Relaxed structures from a DFT study of randomly placed Al vacancies in Al6Re (Cmcm); 6.1 per 100 lattice sites, or 7% of the Al sites

They can include metastable forms, forms that only their symmetry keeps from distorting, and reference structures, such as a clean host or a free molecule. Many lattices were held, and may come from another functional. Learned potentials proposed many of the starting structures, and made any amorphous part.

A periodic cell (156 Al and 28 Re atoms), relaxed in PBEsol with the lattice free:
184
Lattice="7.5529 6.5941 -8.8507 -11.337 3.2667 -8.8792 0.0259 13.2372 8.9084" pbc="T T T"
Al -3.773 9.014 -14.082
Al -3.743 15.131 -13.499
Al -6.257 9.71 -13.389
Al -1.353 9.916 -13.314
Al -2.521 12.693 -13.288
Al -5.142 12.852 -13.301
Al 0.025 7.446 -12.463
Al -7.57 7.296 -12.064
Al 2.429 8.471 -11.155
Re -3.795 6.253 -11.093
Al -5.156 8.489 -11.071
Al -2.417 8.46 -11.149
Re -7.509 9.62 -11.088
Re -0.01 9.553 -11.084
Al -6.011 11.626 -11.127
Al 1.461 11.702 -11.119
Al -1.301 11.824 -11.112
Re -3.811 12.999 -11.073
Al -2.168 14.944 -11.116
Re -3.729 19.513 -11.106
Al -8.92 5.157 -11.034
Al -5.679 14.674 -10.993
Al -3.629 10.636 -10.112
Al 0.137 13.898 -10.074
Al 0.005 7.407 -9.808
Al -5.159 6.581 -8.901
Al 2.465 6.561 -8.875
Al -9.986 6.65 -8.859
Al 1.341 9.86 -8.865
Al -2.417 13.114 -8.867
Al -6.217 16.447 -8.9
Al -1.292 16.482 -8.894
Al -2.427 19.65 -8.882
Al 5.047 6.489 -8.817
Al -2.489 6.678 -8.816
Al -8.807 9.547 -8.848
Al -6.188 9.889 -8.8
Al -1.272 9.861 -8.801
Al 2.511 13.247 -8.842
Al -5.03 12.839 -8.734
Al -3.748 15.561 -8.271
Al -7.562 12.213 -8.218
Al -7.575 5.729 -8.115
Al -3.711 9.077 -7.968
Al 0.044 12.403 -7.966
Al -0.022 5.786 -7.922
Al 3.765 9.114 -7.886
Al -3.846 22.182 -7.857
Al -9.976 4.563 -6.756
Re -7.54 3.524 -6.692
Al -5.186 4.639 -6.713
Re 3.706 6.947 -6.657
Al 6.137 7.905 -6.687
Al 2.444 11.299 -6.65
Al -6.089 14.555 -6.692
Al -1.339 14.595 -6.699
Al -1.327 21.151 -6.654
Al 2.544 4.641 -6.638
Al -2.446 4.709 -6.644
Re -3.893 6.843 -6.643
Al -6.212 7.963 -6.613
Al 1.282 7.969 -6.63
Re -7.628 10.076 -6.635
Re 0.099 10.275 -6.616
Al -2.426 11.229 -6.609
Re -3.68 13.52 -6.645
Re 3.816 13.476 -6.581
Re 0.038 16.783 -6.635
Al -2.372 17.83 -6.609
Al -5.108 17.898 -6.634
Re -3.66 20.016 -6.639
Al -8.929 7.85 -6.515
Al 5.146 11.226 -6.529
Al 1.411 14.575 -6.525
Al -7.386 12.326 -5.518
Al -3.738 15.692 -5.453
Al -3.676 9.011 -5.364
Al -7.543 5.711 -5.257
Al 0.022 5.769 -5.323
Al -0.003 12.391 -5.312
Al 0.027 18.9 -5.288
Al 3.731 9.035 -5.143
Al -3.778 2.372 -5.035
Al 3.814 15.633 -5.012
Al -6.229 3.302 -4.452
Al -2.464 6.668 -4.465
Al -6.193 9.98 -4.492
Al -5.014 13.143 -4.462
Al -5.086 19.895 -4.463
Al -1.341 3.265 -4.412
Al 1.326 3.288 -4.438
Al -5.074 6.397 -4.402
Al 2.49 6.567 -4.421
Al -8.829 9.808 -4.396
Al -1.228 9.806 -4.431
Al 1.375 9.886 -4.367
Al 2.499 13.098 -4.38
Al -2.406 13.286 -4.401
Al -9.944 13.427 -4.399
Al -1.271 16.416 -4.405
Al -6.198 16.486 -4.43
Al 1.383 16.536 -4.379
Al 2.536 19.646 -4.391
Al -2.432 19.785 -4.403
Al 5.124 13.098 -4.345
Al -7.481 14.013 -3.556
Al -3.682 10.748 -3.531
Al -3.74 17.349 -3.53
Al 0.006 7.41 -3.439
Al 0.104 13.999 -3.35
Al -1.393 5.194 -2.277
Al -5.122 8.487 -2.337
Al -2.383 1.869 -2.247
Re 0.016 2.982 -2.206
Al 1.389 5.213 -2.177
Re -3.758 6.306 -2.2
Re -7.473 9.606 -2.215
Al -8.987 11.693 -2.242
Al 1.58 11.662 -2.163
Al -6.172 11.825 -2.183
Al -1.244 11.852 -2.196
Re -3.728 12.885 -2.195
Re 3.763 13.004 -2.177
Al 5.349 14.988 -2.214
Al -9.948 15.129 -2.167
Al -5.079 15.11 -2.223
Al 2.445 15.158 -2.183
Re -7.518 16.174 -2.202
Re 0.028 16.22 -2.166
Al -6.166 18.393 -2.16
Al -1.327 18.441 -2.179
Al 1.449 18.404 -2.211
Re 3.833 19.516 -2.172
Al 2.378 8.447 -2.079
Al -2.393 8.502 -2.114
Re 0.048 9.57 -2.131
Al -2.353 15.098 -2.138
Al 6.232 18.449 -2.134
Al -3.744 4.027 -1.164
Al 3.863 17.25 -1.169
Al -0.013 0.842 -0.879
Al -3.751 10.722 -0.877
Al -7.533 14.017 -0.914
Al 0.004 7.399 -0.762
Al -3.733 17.343 -0.848
Al 0.073 14.054 -0.614
Al -1.3 3.364 0.024
Al -2.445 6.454 0.038
Al -6.203 9.782 0.012
Al -5.019 13.259 0.021
Al -8.835 16.472 0.031
Al -6.198 16.451 0.024
Al 6.304 16.515 0.037
Al 1.351 16.609 0.042
Al -1.236 10.005 0.088
Al 1.376 9.996 0.093
Al 2.489 13.108 0.053
Al -2.374 13.178 0.05
Al -1.294 16.505 0.054
Al -7.462 12.327 0.91
Al 3.839 15.731 0.916
Al -3.712 9.077 1.054
Al -3.752 15.702 1.084
Al 0.023 5.787 1.215
Al 1.412 14.645 2.138
Al 1.427 7.956 2.182
Al -5.064 11.245 2.191
Al -2.346 11.286 2.2
Al 2.498 11.256 2.227
Re 3.837 13.527 2.232
Re -0.003 3.523 2.292
Al -1.364 7.95 2.267
Re 0.035 10.111 2.343
Re -3.724 13.492 2.257
Al -6.143 14.557 2.336
Al -1.345 14.627 2.272
Re 0.001 16.852 2.27
Al 0.079 12.492 3.163
Al 3.821 15.757 3.575
Al 2.491 13.242 4.439
Al -1.396 10.183 4.536
Al -2.389 13.101 4.459
Al 0.028 7.85 4.788
Al 0.056 14.033 5.322

A periodic cell (156 Al and 28 Re atoms), relaxed in PBEsol with the lattice free:
184
Lattice="3.7474 9.9172 -8.8949 -3.8079 -9.8981 -8.8997 -15.0592 6.5852 -0.0579" pbc="T T T"
Al -15.043 5.749 -16.914
Al -1.472 1.464 -15.71
Re -3.814 0.347 -15.567
Re -7.663 3.533 -15.608
Al -12.691 4.68 -15.595
Al -10.005 4.675 -15.583
Re -11.343 6.907 -15.614
Al -13.775 7.973 -15.567
Al -2.502 -1.906 -15.475
Al -9.057 1.452 -15.458
Al -6.167 1.477 -15.511
Al -3.861 2.682 -14.619
Al -7.553 -0.729 -14.527
Al -7.508 5.692 -14.364
Al -15.156 5.8 -14.262
Al -11.304 9.001 -14.238
Al -12.609 -0.106 -13.391
Al -10.024 -0.04 -13.358
Al -5.113 -0.031 -13.362
Al -1.326 3.157 -13.363
Al -8.905 3.305 -13.364
Al -13.749 3.375 -13.4
Al -6.237 3.437 -13.408
Al -5.019 6.339 -13.426
Al -12.658 6.496 -13.376
Al -10.006 6.55 -13.396
Al -13.761 9.921 -13.401
Al -1.338 -3.357 -13.341
Al -2.49 0.163 -13.325
Al -2.421 6.759 -13.335
Al -7.514 7.466 -12.554
Al -11.222 10.819 -12.558
Al -3.756 -2.424 -12.457
Al -15.044 0.845 -12.517
Al -7.559 0.83 -12.497
Al -11.331 4.087 -12.523
Al -3.725 4.05 -12.43
Al 0.018 0.701 -12.075
Al -5.123 8.472 -11.387
Al -5.201 -4.683 -11.195
Re -7.586 -3.612 -11.165
Al -16.442 -1.404 -11.214
Al -5.132 1.943 -11.193
Al -12.655 1.964 -11.182
Re -15.082 2.969 -11.17
Re -7.547 3.002 -11.163
Al -8.975 5.168 -11.17
Al -1.361 5.197 -11.224
Re -11.298 6.322 -11.187
Al -12.691 8.487 -11.181
Al -9.964 8.549 -11.206
Re -7.529 9.617 -11.197
Al -8.833 11.866 -11.241
Re -11.298 12.919 -11.19
Re -3.821 -6.908 -11.125
Al -2.469 -4.679 -11.107
Al -13.699 -1.397 -11.112
Al -6.234 -1.388 -11.147
Al -1.365 -1.381 -11.083
Re -11.344 -0.253 -11.114
Re -3.808 -0.3 -11.099
Al -9.944 1.948 -11.15
Re 0.008 3.011 -11.142
Al -6.21 5.24 -11.076
Al 1.348 5.219 -11.132
Re -3.772 6.266 -11.145
Al -2.347 8.465 -11.133
Al -8.936 -1.352 -10.985
Al -2.37 1.884 -11.011
Al -13.606 5.11 -11.034
Al -0.018 7.357 -10.123
Al -15.171 0.819 -9.87
Al -7.642 7.452 -9.902
Al -11.354 10.758 -9.883
Al -3.82 -2.469 -9.797
Al -7.579 0.848 -9.828
Al -3.787 4.121 -9.755
Al -7.527 -5.798 -9.691
Al -16.376 -3.27 -8.956
Al -10.875 -1.614 -8.986
Al -12.754 0.118 -8.956
Al -8.874 3.472 -8.953
Al -12.642 6.66 -8.999
Al -13.777 9.719 -8.968
Al -8.868 10.053 -8.971
Al -1.092 10.549 -8.959
Al -5.111 -6.432 -8.883
Al -8.841 -3.42 -8.87
Al -6.251 -3.365 -8.93
Al -13.722 -3.324 -8.938
Al -1.299 -3.263 -8.874
Al -17.559 -0.049 -8.944
Al -2.462 -0.034 -8.889
Al -5.084 0.214 -8.867
Al -13.688 3.16 -8.936
Al -6.219 3.21 -8.926
Al -1.323 3.31 -8.92
Al -10.03 6.381 -8.945
Al -2.443 6.522 -8.92
Al 2.441 6.707 -8.912
Al -5.041 6.815 -8.948
Al 1.314 9.69 -8.855
Al -6.294 9.809 -8.95
Al -9.975 13.125 -8.94
Al -5.104 13.121 -8.911
Al -9.947 -6.635 -8.836
Al -11.154 2.159 -8.513
Al -15.056 5.762 -8.299
Al -11.302 -4.246 -8.18
Al 0.031 5.767 -8.066
Al -11.237 9.006 -8.073
Al -15.101 -0.829 -7.975
Al -8.184 -0.79 -7.969
Al -7.475 5.818 -8.023
Al -3.722 -4.084 -7.848
Al -7.567 12.463 -7.768
Al -3.78 2.589 -7.654
Re -11.179 0.104 -6.861
Al -1.426 8.122 -6.889
Al -5.184 -1.822 -6.821
Re -7.507 3.676 -6.763
Al -12.696 4.72 -6.756
Al -8.849 7.949 -6.794
Al -12.637 11.255 -6.819
Re -3.771 -6.289 -6.661
Re -7.47 -2.916 -6.7
Al -12.662 -1.995 -6.705
Re -3.779 0.296 -6.674
Al -16.364 1.346 -6.699
Al -1.408 1.405 -6.652
Al -13.481 1.464 -6.66
Al -8.99 1.562 -6.738
Re -15.01 3.587 -6.738
Re -0.009 3.605 -6.678
Al -5.139 4.747 -6.66
Re -11.292 6.857 -6.728
Re -3.735 6.937 -6.714
Al -13.736 7.931 -6.707
Al -6.098 8.046 -6.75
Re -7.518 10.176 -6.734
Re -11.298 13.5 -6.711
Al -6.142 -5.116 -6.631
Al -2.441 -1.927 -6.62
Al -2.423 4.72 -6.636
Al -9.879 11.301 -6.574
Al -9.855 4.693 -6.476
Al -9.924 -2.113 -6.438
Al -6.093 1.569 -6.355
Al -15.123 5.773 -5.513
Al -7.532 -0.777 -5.375
Al -0.026 5.776 -5.399
Al -11.323 8.999 -5.404
Al -7.442 5.817 -5.331
Al -3.771 -4.123 -5.114
Al -12.522 0.009 -4.598
Al -9.953 0.154 -4.552
Al -1.297 -3.322 -4.461
Al -5.033 -0.241 -4.456
Al -1.372 3.211 -4.488
Al -8.345 3.251 -4.453
Al -13.683 3.407 -4.503
Al -12.578 6.495 -4.48
Al -9.918 6.689 -4.459
Al -2.447 6.697 -4.482
Al -5.058 6.769 -4.458
Al -13.761 9.948 -4.503
Al -2.493 0.151 -4.425
Al -11.138 4.079 -3.788
Al 0.036 0.84 -3.554
Al -3.717 4.11 -3.628
Al -7.438 0.735 -3.3
Al -7.472 7.335 -3.198
Al -1.415 -1.389 -2.357
Al -5.143 2.01 -2.408
Al -6.102 5.051 -2.326
Re -11.238 6.276 -2.257
Re -3.785 -0.244 -2.183
Al -9.856 1.853 -2.202
Al -8.84 5.143 -2.249
Al -13.674 5.21 -2.226
Al -2.449 1.952 -2.14
Re -7.533 2.939 -2.145
Al -11.284 4.063 -1.004
Al -0.036 0.848 -0.89

A periodic cell (156 Al and 28 Re atoms), relaxed in PBEsol with the lattice free:
184
Lattice="-11.2714 -3.2335 -8.8756 -11.2746 -3.2639 8.8906 -7.5696 13.1846 -0.0209" pbc="T T T"
Al -15.093 5.835 -7.893
Al -12.568 -2.241 -7.088
Al -9.87 -1.875 -6.807
Re -11.368 0.18 -6.68
Al -16.401 1.393 -6.7
Re -15.112 3.658 -6.695
Al -16.473 8.075 -6.676
Al -21.098 8.17 -6.668
Al -12.653 4.673 -6.64
Al -17.447 4.802 -6.589
Re -18.8 7.011 -6.622
Al -14.233 -0.297 -6.459
Al -18.789 9.226 -5.382
Al -11.273 2.381 -5.167
Al -15.035 5.631 -5.191
Al -8.842 3.51 -4.56
Al -16.32 -3.043 -4.458
Al -13.724 -2.986 -4.474
Al -9.937 -0.2 -4.53
Al -17.52 0.105 -4.495
Al -16.42 3.161 -4.52
Al -13.739 3.154 -4.542
Al -21.189 3.303 -4.491
Al -12.541 6.569 -4.453
Al -13.705 10.114 -4.514
Al -12.535 -0.064 -4.393
Al -20.076 6.727 -4.404
Al -17.485 6.704 -4.429
Al -16.371 10.041 -4.433
Al -15.052 0.719 -3.743
Al -18.773 4.157 -3.744
Al -15.002 7.631 -3.737
Al -7.552 0.829 -3.586
Al -22.507 7.664 -3.65
Al -18.805 -2.498 -3.264
Al -11.432 -2.592 -3.07
Al -11.349 10.646 -3.147
Al -9.986 2.142 -2.596
Al -13.601 5.135 -2.357
Al -21.166 -1.322 -2.267
Re -18.823 -0.221 -2.264
Re -3.75 -0.198 -2.251
Al -17.446 1.941 -2.266
Al -12.692 1.889 -2.332
Al -5.225 1.896 -2.333
Re -15.027 2.994 -2.302
Re -7.565 2.999 -2.297
Al -16.372 5.221 -2.323
Al -8.938 5.167 -2.273
Al -21.141 5.266 -2.319
Al -9.909 8.463 -2.286
Al -17.378 -4.596 -2.214
Re -15.015 -3.444 -2.231
Al -8.911 -1.497 -2.187
Al -16.452 -1.343 -2.177
Re -11.108 -0.172 -2.228
Al -20.141 1.974 -2.194
Re -22.542 3.056 -2.245
Al -23.867 5.324 -2.166
Re -18.738 6.281 -2.228
Re -11.273 6.264 -2.233
Re -26.318 6.353 -2.214
Al -17.446 8.527 -2.205
Al -12.619 8.464 -2.249
Re -14.988 9.62 -2.238
Al -20.134 -4.613 -2.106
Al -13.587 -1.215 -1.984
Al -6.142 -1.236 -2.031
Al -8.198 0.782 -0.996
Al -15.028 0.891 -0.967
Al -18.74 4.1 -0.987
Al -15.011 7.394 -1.05
Al -7.539 7.385 -0.987
Al -22.324 7.525 -1.025
Al -22.496 0.89 -0.896
Al -11.292 4.089 -0.889
Al -26.291 4.217 -0.887
Al -3.8 4.12 -0.704
Al -13.626 -3.245 -0.051
Al -17.513 0.063 -0.058
Al -3.743 1.377 -0.097
Al -13.691 3.336 -0.066
Al -6.267 3.277 -0.078
Al -16.27 -3.316 0.025
Al -23.891 -3.249 -0.034
Al -21.226 -3.122 -0.025
Al -11.327 -1.306 0
Al -20.103 -0.164 -0.015
Al -25.034 0.188 -0.012
Al -11.141 1.44 -0.047
Al -23.867 3.28 -0.003
Al -16.332 3.306 -0.043
Al -8.878 3.325 -0.047
Al -21.222 3.477 -0.013
Al -20.059 6.494 0.011
Al -27.691 6.571 -0.008
Al -17.454 6.642 -0.02
Al -12.577 6.571 -0.045
Al -9.951 6.627 -0.03
Al -5.119 6.593 -0.034
Al -24.999 6.783 0.025
Al -16.295 9.892 -0.009
Al -13.666 9.935 -0.028
Al -8.851 9.941 0.014
Al -6.26 9.98 0
Al -11.363 11.856 -0.029
Al -18.771 -4.061 0.66
Al -18.774 9.097 0.678
Al -11.266 9.14 0.745
Al -14.777 -0.807 0.872
Al -7.012 -0.707 0.886
Al -15.031 5.806 0.903
Al -22.622 5.866 0.933
Al -22.749 -0.844 1.038
Al -18.806 2.608 1.179
Al -7.491 5.903 1.208
Al -8.823 1.314 1.996
Al -13.583 1.417 2.003
Re -18.776 0.296 2.142
Al -21.191 1.395 2.093
Re -7.54 3.592 2.146
Al -21.284 7.997 2.114
Re -14.944 -2.899 2.219
Al -17.347 -1.843 2.171
Al -9.777 -1.849 2.206
Re -11.241 0.242 2.183
Re -3.766 0.302 2.166
Al -16.383 1.407 2.209
Al -5.979 1.585 2.177
Re -15.018 3.63 2.172
Re -22.56 3.653 2.208
Al -17.44 4.724 2.233
Al -12.59 4.697 2.183
Al -9.864 4.763 2.196
Re -26.396 6.924 2.182
Re -11.265 6.949 2.176
Re -18.771 6.964 2.196
Al -16.367 8.02 2.223
Al -13.655 8.027 2.165
Al -8.859 8.035 2.245
Re -14.997 10.241 2.209
Al -20.164 -1.902 2.274
Al -24.973 4.757 2.252
Al -12.589 -1.916 2.372
Al -20.153 4.746 2.361
Al -12.576 11.227 2.377
Al -11.187 2.561 3.112
Al -18.648 -4.047 3.338
Al -18.766 9.131 3.42
Al -14.983 -0.792 3.533
Al -7.442 -0.724 3.503
Al -11.229 9.077 3.489
Al -14.981 5.73 3.552
Al -22.573 5.856 3.591
Al -13.701 -3.441 4.438
Al -16.304 -3.342 4.401
Al -9.924 -0.002 4.393
Al -17.52 0.115 4.372
Al -12.54 0.228 4.398
Al -21.21 3.151 4.393
Al -13.715 3.179 4.388
Al -16.371 3.303 4.399
Al -8.821 3.352 4.371
Al -17.503 6.598 4.432
Al -12.561 6.684 4.418
Al -20.128 6.781 4.443
Al -16.338 9.984 4.435
Al -13.717 9.855 4.458
Al -18.824 4.16 5.119
Al -11.297 4.089 5.274
Al -15.059 7.463 5.335
Al -11.264 -2.444 5.381
Al -15.072 0.839 5.422
Al -13.636 -1.312 6.494
Re -11.25 -0.275 6.622
Al -17.498 1.975 6.625
Al -13.681 5.216 6.575
Al -17.511 8.553 6.595
Al -12.632 1.931 6.725
Re -15.046 3.008 6.659
Al -16.431 5.231 6.656
Re -18.834 6.336 6.659
Al -20.251 8.565 6.797
Al -11.306 -2.453 8.109
